Relaxed surfaces of ScNi4P2 (R-3m)

Miller indices refer to the conventional cell with roughly a = 3.8 Å, c = 19.9 Å. A slab's termination, or an adsorbate's site, needn't be the most stable one. Unless it was free, the lattice is the bulk crystal's, which may come from another functional.

A (0001) slab (8 Ni, 4 P and 2 Sc atoms), relaxed in r2SCAN:
14
Lattice="3.7938 0 0 -1.8969 3.2855 0 0 0 27.7026" pbc="T T F"
Ni 0 0 7.734
P 1.897 1.095 8.297
Ni 0 2.19 8.67
Sc 0 0 10.386
P 0 2.19 12.133
Ni 1.897 1.095 12.276
Ni 0 0 13.312
Ni 0 2.19 14.391
Ni 1.897 1.095 15.427
P 0 0 15.57
Sc 0 2.19 17.316
Ni 0 0 19.033
P 1.897 1.095 19.405
Ni 0 2.19 19.969

A (10-17) slab (20 Ni, 10 P and 5 Sc atoms), relaxed in r2SCAN with the first 9 atoms held:
35
Lattice="3.7938 0 0 -1.8969 10.3444 0 0 0 24.8564" pbc="T T F"
P 1.897 8.958 10.789
P 1.897 5.031 11.862
Ni 0 0.138 12.369
Sc 0 3.04 12.428
Ni 0 8.983 12.393
Ni 0 5.942 12.487
Ni 1.897 7.441 12.464
P 1.897 1.049 12.995
P 0 7.465 14.068
P 1.897 0.117 7.567
Ni 0 1.029 7.997
Ni 1.897 2.485 8.101
Ni 0 4.027 8.054
Sc 1.897 8.585 8.11
Ni 1.897 5.443 8.23
P 0 6.523 8.361
P 0 2.582 9.6
Ni 0 8.035 10.086
Sc 1.897 0.623 10.241
Ni 1.897 3.598 10.212
Ni 0 5.122 10.21
Ni 1.897 6.614 10.258
Ni 0 0.957 14.646
Ni 1.897 2.481 14.645
Sc 1.897 5.457 14.616
Ni 0 9.81 14.598
Ni 1.897 8.388 14.77
P 0 3.497 15.257
P 1.897 9.901 16.495
Ni 1.897 0.636 16.627
Sc 0 7.839 16.747
Ni 0 2.052 16.803
Ni 1.897 3.594 16.755
Ni 0 5.05 16.859
P 1.897 5.962 17.29

A (01-18) slab (24 Ni, 12 P and 6 Sc atoms), relaxed in r2SCAN:
42
Lattice="3.7938 0 0 0 11.1802 0 0 0 26.7293" pbc="T T F"
Sc 1.897 9.586 8.128
Ni 0 5.527 8.208
P 1.897 6.733 8.194
P 1.897 1.314 8.343
Ni 0 7.916 8.386
Ni 0 2.572 8.513
Ni 0 0.196 8.671
Ni 1.897 5.004 9.591
Ni 1.897 2.634 10.094
P 0 9.59 10.06
P 0 4.056 10.163
Ni 1.897 0.144 10.286
Sc 0 6.75 10.608
Ni 1.897 9.051 11.111
Ni 0 2.382 11.599
Ni 0 11.072 11.838
P 1.897 1.475 12.166
Sc 1.897 4.368 12.44
P 1.897 7.179 12.453
Ni 0 8.715 12.571
Ni 0 6.42 13.353
Ni 1.897 10.86 13.376
Ni 1.897 8.566 14.158
Sc 0 1.732 14.289
P 0 10.101 14.276
P 0 4.625 14.563
Ni 1.897 6.208 14.891
Ni 1.897 3.718 15.13
Ni 0 8.229 15.618
Sc 1.897 10.53 16.121
Ni 0 5.956 16.444
P 1.897 2.043 16.567
Ni 0 3.466 16.635
P 1.897 7.69 16.669
Ni 0 1.096 17.138
Ni 1.897 5.904 18.058
Ni 1.897 3.528 18.216
Ni 1.897 9.364 18.343
P 0 4.786 18.386
Ni 1.897 0.573 18.522
P 0 10.547 18.536
Sc 0 7.694 18.601

A (01-15) slab (16 Ni, 8 P and 4 Sc atoms), relaxed in r2SCAN with the first 14 atoms held:
28
Lattice="3.7938 0 0 1.8969 8.8442 0 0 0 24.1735" pbc="T T F"
Ni 1.897 0.266 10.03
P 1.897 7.511 10.164
Ni 3.794 2.602 10.478
Sc 1.897 4.776 10.797
Ni 3.794 6.949 11.116
P 1.897 2.04 11.429
Ni 3.794 0.442 11.563
Ni 1.897 7.076 12.61
P 3.794 5.477 12.744
Ni 1.897 0.568 13.058
Sc 3.794 2.741 13.377
Ni 1.897 4.915 13.696
P 3.794 0.006 14.009
Ni 3.794 7.252 14.143
Ni 3.794 1.979 7.553
P 1.897 0.74 7.742
Ni 1.897 4.83 8.199
Sc 3.794 6.703 8.34
Ni 1.897 8.629 8.341
P 3.794 3.9 8.628
Ni 1.897 2.545 8.962
Ni 3.794 4.972 15.212
P 1.897 3.617 15.546
Sc 1.897 0.814 15.834
Ni 1.897 7.733 15.832
Ni 3.794 2.687 15.974
P 3.794 6.777 16.431
Ni 1.897 5.538 16.621

A (1 0 -1 10) slab (24 Ni, 12 P and 6 Sc atoms), relaxed in r2SCAN with the first 18 atoms held:
42
Lattice="3.7938 0 0 0 12.9683 0 0 0 25.4915" pbc="T T F"
Ni 1.897 4.945 10.82
P 0 0.961 10.969
P 1.897 7.423 11.003
Ni 0 3.438 11.152
Ni 1.897 1.965 11.431
Sc 1.897 12.063 11.866
Ni 1.897 9.193 12.301
Ni 0 7.72 12.58
P 1.897 3.735 12.729
P 0 10.198 12.763
Ni 1.897 6.213 12.912
Ni 0 4.739 13.19
Sc 0 1.87 13.626
Ni 0 11.968 14.061
Ni 1.897 10.495 14.339
P 1.897 0.004 14.522
P 0 6.51 14.488
Ni 0 8.987 14.671
P 0 8.298 7.59
Ni 0 10.613 7.926
Ni 1.897 9.214 8.026
Sc 1.897 6.531 8.448
P 1.897 11.411 8.794
Ni 1.897 3.471 9.014
P 0 4.561 9.086
Ni 0 2.088 9.16
Ni 1.897 0.652 9.357
Ni 0 12.156 9.713
Sc 0 9.289 10.139
Ni 0 6.36 10.514
Ni 1.897 7.573 14.978
Sc 1.897 4.644 15.353
Ni 1.897 1.777 15.779
Ni 0 0.313 16.135
Ni 1.897 11.845 16.331
P 1.897 9.372 16.406
Ni 0 10.462 16.477
P 0 2.522 16.697
Sc 0 7.402 17.044
Ni 0 4.719 17.465
Ni 1.897 3.32 17.566
P 1.897 5.635 17.901

A (0 1 -1 11) slab (28 Ni, 14 P and 7 Sc atoms), relaxed in r2SCAN with the first 17 atoms held:
49
Lattice="3.7938 0 0 1.8969 13.9055 0 0 0 26.9519" pbc="T T F"
P 3.794 13.324 11.407
Sc 1.897 2.193 11.835
P 1.897 4.968 12.263
Ni 3.794 11.353 12.373
Ni 3.794 8.943 12.58
Ni 3.794 6.503 12.731
Ni 3.794 4.094 12.938
P 1.897 10.478 13.048
Sc 1.897 13.253 13.476
P 3.794 2.122 13.904
Ni 1.897 8.506 14.014
Ni 1.897 6.097 14.221
Ni 1.897 3.656 14.372
Ni 1.897 1.247 14.579
P 3.794 7.631 14.689
Sc 3.794 10.406 15.117
P 3.794 13.181 15.545
Ni 3.794 4.041 7.919
P 1.897 5.215 8.108
Ni 3.794 6.379 8.472
Sc 1.897 8.054 8.558
P 1.897 10.85 9.144
Ni 1.897 3.238 9.157
P 3.794 2.103 9.341
Ni 1.897 0.862 9.445
Ni 3.794 9.734 9.404
Ni 3.794 12.124 9.505
Sc 3.794 4.829 10.393
P 3.794 7.751 10.459
Ni 3.794 0.398 10.818
Ni 1.897 9.445 11.003
Ni 1.897 11.916 11.025
Ni 1.897 7.046 11.357
Ni 3.794 5.554 15.595
Ni 3.794 0.684 15.927
Ni 3.794 3.154 15.949
Ni 1.897 12.202 16.134
P 1.897 4.848 16.493
Sc 1.897 7.77 16.559
Ni 1.897 0.476 17.447
Ni 1.897 2.866 17.548
Ni 3.794 11.738 17.507
P 1.897 10.496 17.61
P 3.794 1.749 17.808
Ni 3.794 9.361 17.795
Sc 3.794 4.545 18.394
Ni 1.897 6.221 18.48
P 3.794 7.384 18.844
Ni 1.897 8.559 19.033
